Relaxed surfaces of Se48Ti24Cu3ZnBr (Pm)

Miller indices refer to the conventional cell with roughly a = 6.2 Å, b = 10.6 Å, c = 28.0 Å, beta = 94.1°. A slab's termination, or an adsorbate's site, needn't be the most stable one. Unless it was free, the lattice is the bulk crystal's, which may come from another functional.

A (001) slab (1 Br, 3 Cu, 48 Se, 24 Ti and 1 Zn atoms), relaxed in r2SCAN+rVV10 with the first 51 atoms held:
77
Lattice="6.1551 0 0 0 10.6479 0 0 0 39.5977" pbc="T T F"
Cu 1.03 5.324 11.91
Se 0.039 0 13.44
Se 3.109 1.762 13.424
Se 6.154 3.517 13.421
Se 3.106 5.324 13.406
Se 6.154 7.131 13.421
Se 3.109 8.885 13.424
Ti 4.163 0 14.945
Ti 1.097 1.775 14.944
Ti 1.097 8.873 14.944
Ti 4.076 3.551 14.953
Ti 1.01 5.324 14.952
Ti 4.076 7.097 14.953
Se 2.065 0 16.493
Se 5.173 1.808 16.478
Se 2.063 3.562 16.475
Se 5.132 5.324 16.46
Se 2.063 7.086 16.475
Se 5.173 8.84 16.478
Cu 4.134 0 17.982
Se 0.05 0 19.471
Se 3.096 1.808 19.487
Se 0.051 3.562 19.49
Se 3.136 5.324 19.507
Se 0.051 7.086 19.49
Se 3.096 8.84 19.487
Ti 4.108 0 21.017
Ti 1.018 1.773 21.018
Ti 4.193 3.549 21.008
Ti 1.103 5.324 21.012
Ti 4.193 7.099 21.008
Ti 1.018 8.875 21.018
Se 2.075 0 22.525
Se 5.16 1.762 22.54
Se 2.115 3.515 22.546
Se 2.115 7.133 22.546
Se 5.16 8.886 22.54
Se 5.159 5.324 22.559
Cu 1.07 5.324 24.038
Se 3.151 5.324 25.535
Se 0.099 0 25.563
Se 3.164 1.77 25.563
Se 0.043 3.523 25.555
Se 0.043 7.125 25.555
Se 3.164 8.878 25.563
Ti 4.257 0 27.036
Ti 1.157 1.802 27.062
Ti 4.114 3.59 27.083
Ti 1.042 5.324 27.094
Ti 4.114 7.058 27.083
Ti 1.157 8.846 27.062
Se 6.151 0 7.339
Se 0.014 3.554 7.35
Se 0.014 7.093 7.35
Se 3.076 1.78 7.353
Se 3.095 5.324 7.364
Se 3.076 8.868 7.353
Ti 4.09 0 8.869
Ti 1.008 1.755 8.868
Ti 4.136 3.529 8.865
Ti 1.056 5.324 8.865
Ti 4.136 7.119 8.865
Ti 1.008 8.893 8.868
Se 2.048 0 10.392
Se 5.133 1.766 10.396
Se 2.074 3.521 10.405
Se 5.123 5.324 10.405
Se 2.074 7.127 10.405
Se 5.133 8.882 10.396
Se 2.159 0 28.628
Se 5.211 1.796 28.618
Se 2.104 3.563 28.618
Se 5.171 5.324 28.614
Se 2.104 7.085 28.618
Se 5.211 8.852 28.618
Zn 0.087 0 30.062
Br 0.06 0 32.293
